Relaxed structures from a DFT study of Si on C's site near the interface of SiO2 on 4H-SiC(1-100)

They can include metastable forms and reference structures, such as a clean host or a free molecule. Learned potentials proposed many of the starting structures, and made any amorphous part.

A periodic cell (C79H4O69Si113, charge +1, net moment 1 μB), relaxed in r2SCAN:
265
Lattice="12.3112 0 0 0 10.0772 0 -0.1149 0.7693 25.09" pbc="T T T"
Si 7.61 5.179 0.177
Si 4.515 5.294 0.172
C 7.746 7.084 0.193
C 1.474 7.19 0.235
C 4.585 7.206 0.159
H 3.014 10.041 0.169
Si 10.733 5.155 0.342
Si 1.465 5.3 0.301
C 10.728 7.047 0.37
C 6.061 4.592 1.048
Si 6.146 7.788 1.043
Si 6.078 2.707 1.13
Si 12.278 2.661 1.147
Si 3.012 2.795 1.118
C 9.136 4.554 1.123
Si 3.036 7.775 1.125
Si 9.167 2.71 1.217
C 12.285 4.546 1.166
C 3.018 4.688 1.18
Si 9.196 7.772 1.188
Si 12.266 7.771 1.177
C 3.023 9.643 1.193
C 12.216 9.649 1.186
C 6.147 9.671 1.153
C 9.173 9.667 1.172
Si 1.479 0.208 2.032
Si 4.573 0.218 2.013
C 1.51 2.1 2.026
C 4.534 2.116 2.002
Si 7.645 0.204 2.079
Si 10.704 0.199 2.085
C 7.614 2.1 2.062
C 10.725 2.093 2.065
C 6.128 7.132 2.847
Si 6.09 5.233 2.864
Si 9.16 5.226 2.904
Si 12.263 5.214 2.937
Si 3.024 5.265 2.938
C 9.186 7.123 2.942
C 12.266 7.115 2.94
C 3.031 7.153 2.916
Si 1.491 2.721 3.806
Si 4.548 2.725 3.79
Si 7.628 2.721 3.818
Si 10.721 2.718 3.823
C 1.49 4.61 3.836
C 4.564 4.616 3.799
C 7.622 4.609 3.793
C 10.707 4.605 3.809
Si 10.726 7.747 3.825
Si 1.491 7.762 3.815
Si 4.581 7.768 3.772
Si 7.641 7.751 3.799
C 1.477 9.65 3.817
C 7.645 9.639 3.84
C 10.714 9.636 3.848
C 4.572 9.656 3.8
Si 3.024 0.2 4.689
Si 6.1 0.202 4.698
Si 9.179 0.197 4.722
Si 12.257 0.199 4.712
C 3.02 2.096 4.698
C 6.087 2.096 4.687
C 9.177 2.094 4.709
C 12.26 2.097 4.707
Si 1.479 5.243 5.604
Si 4.562 5.244 5.57
Si 7.631 5.242 5.569
Si 10.71 5.241 5.582
C 1.485 7.136 5.604
C 4.571 7.14 5.567
C 7.639 7.134 5.58
C 10.719 7.131 5.604
Si 6.094 2.721 6.449
Si 3.012 2.723 6.464
Si 9.178 2.721 6.475
Si 12.25 2.723 6.474
C 3.025 4.612 6.49
C 6.092 4.607 6.457
C 9.174 4.61 6.47
C 12.241 4.612 6.491
Si 3.031 7.759 6.471
Si 6.106 7.762 6.46
Si 9.177 7.76 6.475
Si 12.253 7.759 6.491
C 3.018 9.647 6.477
C 6.102 9.649 6.478
C 9.184 9.647 6.499
C 12.254 9.646 6.495
C 4.554 2.093 7.33
C 7.633 2.095 7.346
Si 4.559 10.275 7.348
C 1.468 2.097 7.367
C 10.721 2.102 7.385
Si 1.478 10.278 7.369
Si 7.641 10.277 7.364
Si 10.722 10.281 7.385
Si 6.094 5.243 8.217
Si 9.172 5.246 8.24
C 6.114 7.134 8.236
Si 3.024 5.242 8.269
Si 12.229 5.244 8.266
C 3.031 7.136 8.268
C 9.176 7.138 8.256
C 12.243 7.137 8.284
Si 1.455 2.72 9.13
Si 4.565 2.724 9.073
Si 7.628 2.724 9.103
C 1.457 4.605 9.146
C 7.623 4.611 9.091
Si 1.483 7.761 9.146
Si 4.594 7.753 9.13
Si 7.643 7.763 9.143
C 4.562 9.637 9.125
C 7.648 9.648 9.147
Si 10.705 2.73 9.157
C 4.58 4.61 9.16
C 10.689 4.619 9.193
Si 10.693 7.768 9.163
C 1.471 9.651 9.16
C 10.727 9.657 9.174
C 3.015 2.069 9.95
C 6.077 2.082 9.956
C 9.16 2.091 10.007
Si 3.025 10.243 10.018
Si 6.096 10.273 9.996
Si 9.186 10.283 10.045
C 12.253 2.113 10.112
Si 12.259 10.274 10.091
Si 7.614 5.254 10.834
Si 1.451 5.26 10.9
C 1.487 7.14 10.933
C 4.651 7.129 10.917
C 7.647 7.147 10.933
Si 4.642 5.249 10.958
Si 10.653 5.291 10.979
C 10.655 7.163 10.968
Si 3.099 2.797 11.61
Si 6.052 2.697 11.692
C 3.02 4.643 11.733
Si 9.145 2.697 11.762
C 9.083 4.572 11.77
Si 3.099 7.696 11.76
Si 12.219 7.737 11.788
Si 6.149 7.813 11.84
C 3.061 9.566 11.787
C 6.104 9.689 11.774
C 9.191 9.702 11.845
Si 12.109 2.858 11.855
C 6.183 4.562 11.855
C 12.197 4.706 11.896
Si 9.136 7.827 11.873
C 12.244 9.591 11.874
C 4.51 2.122 12.633
C 7.57 2.116 12.629
C 10.649 2.079 12.724
Si 4.562 10.289 12.671
Si 7.62 10.329 12.68
Si 1.528 9.917 12.795
Si 10.737 10.267 12.812
O 8.676 4.962 13.145
Si 1.519 2.038 13.189
O 3.282 6.958 13.229
O 12.162 7.098 13.3
Si 2.995 5.376 13.444
Si 7.137 4.458 13.527
O 6.366 7.496 13.468
O 8.953 7.575 13.507
Si 0.036 5.514 13.609
H 10.579 2.495 13.739
O 7.31 2.838 13.867
O 1.541 5.212 14.117
H 4.57 9.852 14.084
O 1.752 9.096 14.155
O 7.587 9.729 14.196
Si 3.982 2.86 14.253
O 4.053 4.499 14.303
Si 7.638 8.097 14.351
O 10.9 9.804 14.381
O 2.368 2.531 14.482
O 11.404 5.082 14.839
O 6.567 5.048 14.877
O 4.714 2.229 15.509
Si 1.79 8.708 15.714
O 2.808 7.449 15.907
O 7.647 7.817 15.938
Si 11.229 9.365 15.929
O 0.229 8.398 16.063
Si 11.493 4.666 16.411
O 11.148 3.082 16.463
Si 6.279 5.085 16.471
O 5.23 6.306 16.63
O 9.946 8.694 16.606
O 2.383 9.972 16.569
O 11.614 0.585 16.79
Si 4.45 2.793 17.014
O 0.674 4.862 17.047
O 7.756 5.182 17.042
Si 4.062 7.35 16.957
O 3.153 3.754 17.127
O 4.663 8.877 17.102
O 5.706 3.772 17.249
O 10.397 5.472 17.267
Si 8.505 8.342 17.256
Si 11.812 2 17.475
Si 3.624 10.036 17.639
O 1.066 2.354 17.691
Si 1.698 3.847 17.819
O 4.277 1.427 17.864
Si 8.965 5.516 18.023
O 7.772 9.614 17.993
O 8.7 7.113 18.333
O 3.35 6.96 18.358
O 11.134 2.128 18.924
O 3.103 9.527 19.084
O 8.933 4.363 19.171
O 1.889 4.277 19.361
Si 8.05 10.204 19.52
Si 3.346 8.001 19.603
O 9.629 9.797 19.604
O 7.922 1.788 19.787
O 4.833 7.899 20.2
Si 8.599 3.244 20.331
O 11.709 8.141 20.336
Si 11.336 2.146 20.534
O 2.105 7.623 20.53
O 7.067 9.331 20.523
Si 10.701 9.368 20.736
Si 1.256 4.322 20.85
O 0.254 3.065 21.018
O 0.427 5.717 21.011
O 11.578 10.702 21.047
O 9.954 2.776 21.088
Si 0.617 7.327 21.076
Si 6.141 8.099 21.115
O 6.93 6.679 21.241
O 7.816 4.178 21.442
O 2.474 4.153 21.935
O 9.692 8.982 21.931
Si 7.808 5.651 22.159
O 9.243 6.438 22.346
O 0.593 7.875 22.585
O 5.523 8.346 22.584
Si 9.38 7.905 23.061
O 2.921 8.956 23.105
Si 2.746 4.516 23.486
Si 1.387 8.788 23.637
Si 4.456 8.938 23.619
O 7.308 5.474 23.706
O 0.749 10.302 23.677
O 4.93 10.511 23.738
O 4.09 5.433 23.754
O 7.62 0.911 23.851
O 10.472 0.88 23.881
O 1.451 5.423 23.894
O 8.003 8.258 23.896
H 10.675 5.503 24.024
O 10.651 8.143 24.046
Si 6.144 1.133 24.545
Si 11.964 1.042 24.553
Si 9.047 1.217 24.59
O 2.852 3.269 24.564
O 5.936 2.743 24.741
O -0.109 2.662 24.759
O 9.058 2.839 24.807

A periodic cell (C79H4O69Si113, charge +2), relaxed in r2SCAN:
265
Lattice="12.3112 0 0 0 10.0772 0 -0.1149 0.7693 25.09" pbc="T T T"
Si 7.607 5.165 0.165
Si 4.515 5.289 0.166
C 7.763 7.073 0.173
C 1.476 7.187 0.233
C 4.593 7.202 0.157
H 3.019 10.039 0.166
Si 10.729 5.139 0.333
Si 1.468 5.296 0.296
C 10.728 7.035 0.355
C 6.062 4.589 1.046
Si 6.078 2.703 1.127
Si 12.279 2.658 1.143
Si 3.013 2.793 1.112
C 9.136 4.549 1.122
Si 3.039 7.775 1.126
Si 6.145 7.79 1.052
Si 9.166 2.704 1.216
C 12.286 4.546 1.163
C 3.021 4.686 1.179
Si 9.197 7.782 1.199
Si 12.271 7.776 1.179
C 3.026 9.642 1.191
C 12.218 9.649 1.183
C 6.153 9.668 1.151
C 9.177 9.665 1.17
Si 1.481 0.208 2.031
Si 4.574 0.217 2.013
C 1.512 2.1 2.024
C 4.536 2.114 2.001
Si 7.645 0.204 2.081
Si 10.708 0.2 2.086
C 7.615 2.097 2.063
C 10.727 2.093 2.064
C 6.131 7.13 2.847
Si 6.091 5.23 2.862
Si 9.16 5.223 2.902
Si 12.263 5.213 2.934
Si 3.025 5.264 2.936
C 9.188 7.121 2.939
C 12.264 7.113 2.937
C 3.033 7.152 2.915
Si 1.492 2.72 3.804
Si 4.549 2.724 3.788
Si 7.629 2.72 3.819
Si 10.722 2.717 3.822
C 1.49 4.61 3.834
C 4.566 4.615 3.799
C 7.623 4.607 3.793
C 10.707 4.604 3.808
Si 10.728 7.748 3.829
Si 1.493 7.762 3.816
Si 4.581 7.768 3.775
Si 7.64 7.752 3.804
C 1.479 9.649 3.816
C 7.647 9.638 3.841
C 10.715 9.635 3.848
C 4.575 9.655 3.799
Si 3.025 0.199 4.69
Si 6.1 0.202 4.701
Si 9.181 0.197 4.725
Si 12.259 0.199 4.713
C 3.022 2.095 4.697
C 6.088 2.095 4.689
C 9.178 2.093 4.71
C 12.261 2.096 4.706
Si 1.48 5.242 5.602
Si 4.563 5.243 5.57
Si 7.632 5.242 5.569
Si 10.711 5.24 5.582
C 1.485 7.136 5.603
C 4.572 7.139 5.567
C 7.641 7.133 5.582
C 10.72 7.13 5.604
Si 3.014 2.723 6.462
Si 6.096 2.721 6.451
Si 9.179 2.721 6.475
Si 12.251 2.723 6.472
C 3.026 4.612 6.489
C 6.094 4.607 6.459
C 9.175 4.609 6.471
C 12.242 4.611 6.491
Si 3.032 7.758 6.472
Si 6.106 7.762 6.463
Si 9.178 7.759 6.478
Si 12.254 7.758 6.492
C 3.02 9.647 6.478
C 6.103 9.649 6.48
C 9.185 9.647 6.502
C 12.255 9.646 6.496
C 4.555 2.093 7.333
C 7.634 2.094 7.349
C 1.47 2.096 7.365
C 10.722 2.101 7.384
Si 1.479 10.278 7.37
Si 4.558 10.275 7.352
Si 7.642 10.277 7.368
Si 10.723 10.279 7.387
Si 6.096 5.244 8.218
Si 9.172 5.247 8.241
C 6.115 7.134 8.238
Si 3.025 5.243 8.267
Si 12.231 5.245 8.265
C 3.032 7.136 8.269
C 9.176 7.137 8.258
C 12.244 7.136 8.285
Si 1.457 2.721 9.125
Si 4.568 2.727 9.074
Si 7.63 2.724 9.104
C 1.459 4.604 9.147
C 7.625 4.61 9.096
Si 1.484 7.761 9.148
Si 4.595 7.754 9.133
Si 7.644 7.763 9.146
C 4.562 9.638 9.129
Si 10.705 2.73 9.152
C 4.582 4.61 9.163
C 10.69 4.617 9.194
Si 10.694 7.766 9.165
C 7.648 9.648 9.152
C 1.472 9.651 9.161
C 10.727 9.654 9.176
C 3.015 2.069 9.955
C 6.079 2.082 9.961
C 9.163 2.089 10.01
Si 3.023 10.244 10.023
Si 6.096 10.272 10.004
C 12.254 2.109 10.107
Si 9.187 10.28 10.051
Si 12.259 10.269 10.093
Si 7.617 5.255 10.838
Si 1.454 5.262 10.899
C 1.487 7.14 10.935
C 4.652 7.133 10.92
C 7.647 7.146 10.936
Si 4.644 5.254 10.96
Si 10.653 5.289 10.979
C 10.654 7.159 10.969
Si 3.103 2.808 11.609
Si 6.05 2.701 11.693
C 3.023 4.648 11.736
Si 9.152 2.698 11.759
Si 12.11 2.858 11.836
C 9.086 4.569 11.779
Si 3.097 7.696 11.765
Si 12.217 7.731 11.791
Si 6.15 7.813 11.847
C 3.059 9.572 11.793
C 6.104 9.691 11.782
C 6.187 4.56 11.862
C 12.201 4.699 11.898
Si 9.136 7.824 11.88
C 12.242 9.585 11.875
C 9.192 9.7 11.85
C 4.506 2.121 12.64
C 7.575 2.113 12.65
C 10.664 2.071 12.734
Si 4.561 10.288 12.683
Si 7.621 10.321 12.694
Si 1.517 9.902 12.809
Si 10.739 10.255 12.824
Si 1.528 2.026 13.194
O 8.682 4.958 13.15
O 3.284 6.96 13.233
O 12.158 7.091 13.301
Si 7.141 4.462 13.538
Si 2.995 5.38 13.451
O 6.367 7.488 13.471
O 8.952 7.569 13.511
Si 0.033 5.509 13.617
H 10.594 2.496 13.745
O 7.324 2.836 13.87
O 1.54 5.209 14.118
H 4.567 9.852 14.094
O 1.749 9.078 14.159
O 7.587 9.719 14.206
Si 3.977 2.862 14.266
O 4.05 4.498 14.307
Si 7.637 8.087 14.361
O 10.904 9.796 14.387
O 2.359 2.527 14.488
O 11.399 5.068 14.838
O 6.565 5.038 14.886
O 4.712 2.225 15.513
Si 1.788 8.694 15.724
O 2.805 7.436 15.912
O 7.643 7.802 15.944
Si 11.227 9.354 15.94
O 0.226 8.385 16.067
Si 11.49 4.653 16.413
O 11.146 3.069 16.46
Si 6.276 5.076 16.485
O 5.224 6.295 16.637
O 9.94 8.681 16.604
O 2.381 9.963 16.568
O 11.61 0.572 16.8
Si 4.449 2.783 17.024
O 0.672 4.851 17.041
O 7.754 5.174 17.049
Si 4.058 7.339 16.968
O 3.151 3.745 17.128
O 4.658 8.866 17.111
O 5.705 3.76 17.257
O 10.395 5.462 17.265
Si 8.503 8.33 17.262
Si 11.809 1.991 17.479
Si 3.618 10.026 17.644
O 1.064 2.345 17.689
Si 1.694 3.838 17.819
O 4.274 1.416 17.868
Si 8.966 5.507 18.028
O 7.767 9.603 17.992
O 8.702 7.103 18.34
O 3.343 6.95 18.368
O 11.132 2.128 18.927
O 3.089 9.519 19.087
O 8.937 4.354 19.175
O 1.88 4.272 19.359
Si 8.048 10.197 19.516
Si 3.337 7.996 19.61
O 9.627 9.79 19.6
O 7.92 1.778 19.783
O 4.824 7.9 20.209
Si 8.598 3.23 20.327
O 11.706 8.132 20.336
Si 11.334 2.141 20.537
O 2.103 7.618 20.546
O 7.071 9.322 20.524
Si 10.703 9.364 20.727
Si 1.251 4.315 20.849
O 0.25 3.06 21.026
O 0.423 5.71 21.02
O 11.578 10.695 21.046
O 9.949 2.763 21.093
Si 0.612 7.32 21.079
Si 6.14 8.093 21.11
O 6.927 6.671 21.236
O 7.809 4.163 21.438
O 2.474 4.147 21.931
O 9.696 8.977 21.929
Si 7.798 5.635 22.146
O 9.236 6.424 22.343
O 0.577 7.872 22.593
O 5.539 8.341 22.589
Si 9.373 7.892 23.039
O 2.926 8.944 23.103
Si 2.747 4.511 23.478
Si 1.391 8.785 23.63
Si 4.462 8.934 23.612
O 7.303 5.465 23.698
O 0.755 10.3 23.678
O 4.929 10.508 23.738
O 7.623 0.904 23.849
O 4.091 5.429 23.751
O 10.476 0.875 23.88
O 1.454 5.419 23.892
O 8.009 8.259 23.903
H 10.674 5.494 24.013
O 10.625 8.146 24.056
Si 11.969 1.043 24.546
Si 6.146 1.13 24.538
Si 9.05 1.216 24.581
O 2.854 3.267 24.562
O 5.94 2.739 24.74
O -0.108 2.662 24.757
O 9.059 2.836 24.805

A periodic cell (C79H4O69Si113, charge +3, net moment 1 μB), relaxed in r2SCAN:
265
Lattice="12.3112 0 0 0 10.0772 0 -0.1149 0.7693 25.09" pbc="T T T"
Si 7.61 5.136 0.148
C 7.807 7.048 0.129
Si 4.518 5.282 0.159
C 1.473 7.184 0.229
C 4.612 7.197 0.151
H 3.023 10.039 0.162
Si 10.727 5.11 0.318
Si 1.472 5.292 0.29
C 10.718 7.009 0.321
C 6.067 4.587 1.043
Si 6.081 2.698 1.127
Si 12.283 2.655 1.142
Si 3.016 2.792 1.107
C 9.138 4.542 1.12
Si 3.042 7.776 1.131
Si 6.137 7.8 1.081
C 6.163 9.667 1.149
Si 9.168 2.694 1.218
C 12.287 4.546 1.159
C 3.025 4.686 1.177
Si 9.198 7.811 1.227
Si 12.281 7.789 1.188
C 3.031 9.641 1.187
C 9.183 9.671 1.167
C 12.219 9.652 1.179
Si 1.486 0.209 2.033
Si 4.575 0.218 2.017
C 1.515 2.1 2.023
C 4.539 2.113 2
Si 7.647 0.209 2.089
Si 10.716 0.206 2.093
C 7.618 2.096 2.065
C 10.731 2.093 2.065
Si 6.094 5.226 2.864
Si 9.162 5.218 2.902
Si 12.263 5.211 2.933
Si 3.027 5.262 2.936
C 6.137 7.128 2.852
C 9.188 7.12 2.933
C 12.261 7.113 2.931
C 3.036 7.151 2.913
Si 1.494 2.721 3.807
Si 4.551 2.723 3.791
Si 7.632 2.719 3.824
Si 10.725 2.717 3.828
C 1.491 4.61 3.832
C 4.568 4.615 3.798
C 7.626 4.608 3.793
C 10.708 4.606 3.807
Si 1.496 7.764 3.82
Si 4.579 7.77 3.784
Si 7.64 7.756 3.818
Si 10.733 7.753 3.84
C 1.482 9.649 3.813
C 7.652 9.638 3.842
C 10.718 9.636 3.848
C 4.578 9.655 3.798
Si 3.027 0.2 4.695
Si 6.103 0.203 4.706
Si 9.185 0.199 4.733
Si 12.262 0.201 4.72
C 3.023 2.095 4.698
C 6.091 2.095 4.689
C 9.182 2.094 4.712
C 12.264 2.097 4.708
Si 1.48 5.241 5.606
Si 4.564 5.242 5.574
Si 7.634 5.24 5.575
Si 10.712 5.24 5.587
C 1.485 7.135 5.601
C 4.574 7.138 5.568
C 7.645 7.132 5.585
C 10.721 7.13 5.605
Si 3.014 2.722 6.469
Si 6.098 2.72 6.455
Si 9.181 2.721 6.482
Si 12.254 2.724 6.481
C 3.026 4.612 6.49
C 6.095 4.606 6.459
C 9.177 4.609 6.473
C 12.243 4.612 6.492
Si 3.032 7.758 6.476
Si 6.107 7.761 6.468
Si 9.181 7.761 6.486
Si 12.256 7.759 6.497
C 3.021 9.646 6.477
C 6.107 9.647 6.479
C 9.189 9.647 6.503
C 12.257 9.646 6.497
C 4.557 2.091 7.331
C 7.636 2.093 7.348
C 1.471 2.097 7.372
C 10.725 2.102 7.39
Si 1.481 10.279 7.375
Si 4.562 10.272 7.353
Si 7.645 10.277 7.371
Si 10.726 10.281 7.393
Si 6.097 5.242 8.223
Si 9.173 5.247 8.247
C 6.117 7.132 8.238
Si 3.025 5.241 8.273
Si 12.23 5.245 8.271
C 3.033 7.134 8.268
C 9.179 7.137 8.261
C 12.245 7.136 8.286
Si 1.455 2.722 9.138
Si 4.572 2.722 9.075
Si 7.631 2.722 9.109
C 7.626 4.609 9.096
Si 4.596 7.749 9.134
Si 1.484 7.76 9.15
Si 7.646 7.763 9.149
C 4.567 9.633 9.126
C 7.652 9.647 9.15
Si 10.703 2.732 9.164
C 1.458 4.605 9.15
C 4.581 4.607 9.164
C 10.691 4.62 9.199
Si 10.697 7.769 9.17
C 1.475 9.651 9.163
C 10.73 9.656 9.179
C 3.018 2.065 9.953
C 6.08 2.079 9.96
C 9.161 2.09 10.013
Si 3.032 10.238 10.017
Si 6.101 10.27 10.002
C 12.254 2.115 10.122
Si 9.188 10.281 10.052
Si 12.26 10.276 10.094
Si 7.614 5.254 10.84
Si 1.446 5.255 10.907
C 1.489 7.139 10.935
C 4.651 7.125 10.923
C 7.649 7.145 10.934
Si 4.647 5.242 10.966
Si 10.649 5.293 10.987
C 10.659 7.166 10.974
Si 3.138 2.792 11.606
Si 6.058 2.695 11.698
C 3.013 4.634 11.745
Si 9.14 2.697 11.768
C 9.08 4.572 11.782
Si 3.1 7.686 11.766
Si 12.225 7.735 11.799
Si 6.154 7.808 11.848
C 3.074 9.563 11.787
C 6.109 9.685 11.776
C 9.193 9.699 11.848
Si 12.078 2.862 11.861
C 6.184 4.558 11.86
C 12.194 4.706 11.905
Si 9.135 7.826 11.881
C 12.249 9.601 11.88
C 4.519 2.115 12.643
C 7.57 2.111 12.644
C 10.635 2.076 12.736
Si 4.576 10.28 12.682
Si 7.623 10.322 12.692
Si 1.544 9.904 12.775
Si 10.728 10.264 12.826
Si 1.507 2.063 13.181
O 8.674 4.954 13.153
O 3.267 6.955 13.236
O 12.182 7.103 13.31
Si 7.132 4.459 13.542
Si 2.99 5.373 13.462
O 6.366 7.486 13.469
O 8.953 7.566 13.509
Si 0.031 5.517 13.626
H 10.567 2.494 13.751
O 7.305 2.834 13.87
O 1.535 5.195 14.125
H 4.578 9.844 14.093
O 1.761 9.176 14.179
O 7.587 9.717 14.202
Si 3.987 2.848 14.269
O 4.043 4.485 14.31
Si 7.638 8.085 14.358
O 10.896 9.799 14.384
O 2.361 2.513 14.473
O 11.388 5.086 14.84
O 6.547 5.044 14.882
O 4.702 2.213 15.527
Si 1.791 8.732 15.734
O 2.811 7.473 15.898
O 7.643 7.797 15.939
Si 11.223 9.358 15.937
O 0.231 8.4 16.052
Si 11.482 4.661 16.413
O 11.141 3.076 16.452
Si 6.265 5.089 16.482
O 5.218 6.313 16.637
O 9.943 8.675 16.603
O 2.374 9.983 16.605
O 11.602 0.578 16.795
Si 4.441 2.792 17.032
O 0.665 4.86 17.038
O 7.747 5.178 17.039
Si 4.055 7.362 16.966
O 3.14 3.751 17.121
O 4.657 8.885 17.128
O 5.693 3.775 17.256
O 10.389 5.465 17.27
Si 8.502 8.325 17.255
Si 11.801 1.998 17.471
O 1.053 2.354 17.692
Si 3.619 10.044 17.671
Si 1.686 3.846 17.814
O 4.272 1.435 17.893
Si 8.956 5.507 18.023
O 7.763 9.6 17.979
O 8.693 7.103 18.34
O 3.325 6.97 18.359
O 11.118 2.13 18.919
O 3.099 9.531 19.116
O 8.922 4.353 19.171
O 1.872 4.282 19.356
Si 8.042 10.192 19.498
Si 3.33 7.999 19.612
O 9.622 9.786 19.59
O 7.912 1.769 19.769
O 4.814 7.88 20.22
Si 8.59 3.217 20.309
O 11.707 8.13 20.329
Si 11.326 2.144 20.526
O 7.072 9.311 20.514
O 2.102 7.619 20.56
Si 10.708 9.367 20.704
Si 1.245 4.315 20.843
O 0.241 3.062 21.023
O 0.417 5.71 21.032
O 11.574 10.697 21.038
O 9.938 2.757 21.088
Si 0.609 7.318 21.078
Si 6.139 8.087 21.095
O 6.93 6.666 21.232
O 7.792 4.14 21.428
O 2.469 4.141 21.926
O 9.707 8.969 21.918
Si 7.785 5.608 22.124
O 9.233 6.397 22.331
O 0.556 7.877 22.597
O 5.565 8.342 22.591
Si 9.371 7.866 22.99
O 2.934 8.927 23.103
Si 2.747 4.506 23.468
Si 1.396 8.785 23.619
Si 4.475 8.931 23.6
O 4.092 5.426 23.747
O 7.303 5.448 23.684
O 0.765 10.3 23.679
O 4.931 10.507 23.738
O 7.628 0.893 23.848
O 10.482 0.87 23.877
O 1.457 5.42 23.888
O 8.03 8.253 23.911
H 10.674 5.475 23.995
O 10.578 8.153 24.071
Si 11.976 1.047 24.538
Si 6.15 1.129 24.532
Si 9.056 1.218 24.571
O 2.855 3.267 24.559
O 5.949 2.736 24.74
O -0.107 2.663 24.754
O 9.061 2.835 24.804
